Relaxed structures: In0.375Ga0.625As0.625P0.375/In0.4375Al0.3125Ga0.25P on GaAs(001)

Each layer is strained to the substrate's lattice, and an alloy is one quasirandom cell.

A superlattice of the two layers (Al9As14Ga20In19P34), relaxed in r2SCAN:
96
Lattice="7.9917 0 0 0 7.9917 0 0 0 34.3113" pbc="T T T"
Ga 0.093 4.031 0.66
Ga 3.935 4.036 0.67
In 0.044 7.962 0.732
Ga 3.958 7.962 0.69
As 6.005 4.022 1.946
P 5.871 7.987 2.034
P 2.022 4.024 2.106
P 2.13 7.986 2.21
Ga 2.078 2.039 3.505
In 5.911 1.998 3.547
Ga 2.056 5.974 3.508
In 5.95 6.016 3.565
As 0.104 1.982 4.932
As 0.116 6.023 4.961
P 3.883 2.092 5.061
As 3.888 5.911 5.117
Ga 3.942 3.936 6.54
In 0.02 3.995 6.548
In 0.077 0.013 6.611
In 3.923 0.065 6.595
As 2.087 3.982 8.105
As 5.881 3.977 8.052
P 2 0.02 8.22
As 5.996 0.018 8.177
Ga 1.982 1.984 9.521
Ga 2.031 6.016 9.479
Ga 5.947 5.957 9.52
Ga 6.005 2.037 9.565
P 0.029 2.092 10.85
As 0.023 5.898 10.861
As 3.962 1.98 10.955
As 3.959 6.013 10.973
Ga 0.103 3.936 12.318
Ga 3.918 3.984 12.339
Ga 3.954 0.013 12.419
In 0.032 0.05 12.352
As 5.999 3.958 13.593
P 5.9 0.035 13.716
P 2.024 3.965 13.784
P 2.08 0.022 13.883
Ga 2.032 5.966 15.13
Ga 2.07 2.017 15.238
In 5.967 5.995 15.163
In 5.913 1.998 15.277
As 0.105 5.904 16.604
As 0.097 2.077 16.689
As 3.893 5.982 16.703
P 3.884 1.996 16.798
Al 0.033 4.029 18.133
Al 3.955 3.985 18.112
Al 3.949 7.988 18.119
In 0.041 7.95 18.182
P 5.982 4.08 19.399
P 2.002 4.082 19.47
P 5.866 7.895 19.519
P 2.13 7.904 19.607
In 5.952 2.029 20.92
Ga 5.94 5.95 20.895
Al 2.031 5.951 20.922
In 2.034 2.039 20.973
P 7.989 5.982 22.167
P 3.979 5.876 22.306
P 7.976 1.989 22.403
P 4.009 2.104 22.525
In 0.02 4.055 23.826
Ga 3.988 4.051 23.838
In 0.02 7.913 23.824
In 3.979 7.928 23.831
P 5.894 4.106 25.217
P 2.109 4.007 25.301
P 5.997 7.877 25.328
P 1.999 7.982 25.413
Al 2.038 2.028 26.692
In 5.963 2.029 26.673
Ga 2.035 5.962 26.671
Ga 5.959 5.956 26.665
P 7.988 5.873 27.921
P 4.003 5.993 28.038
P 0.098 2.114 28.057
P 3.907 1.991 28.175
Al 0.013 4.047 29.417
Al 3.989 4.043 29.41
In 0.006 7.938 29.391
Al 3.994 7.937 29.436
P 2.011 4.125 30.723
P 5.985 4.096 30.726
P 2.091 7.874 30.82
P 5.908 7.896 30.839
In 2.032 2.028 32.152
In 5.963 2.036 32.227
Al 2.022 5.972 32.202
Ga 5.966 5.959 32.225
P 0.025 5.916 33.513
P 3.968 5.988 33.595
P 0.038 2.087 33.664
P 3.96 2.006 33.759
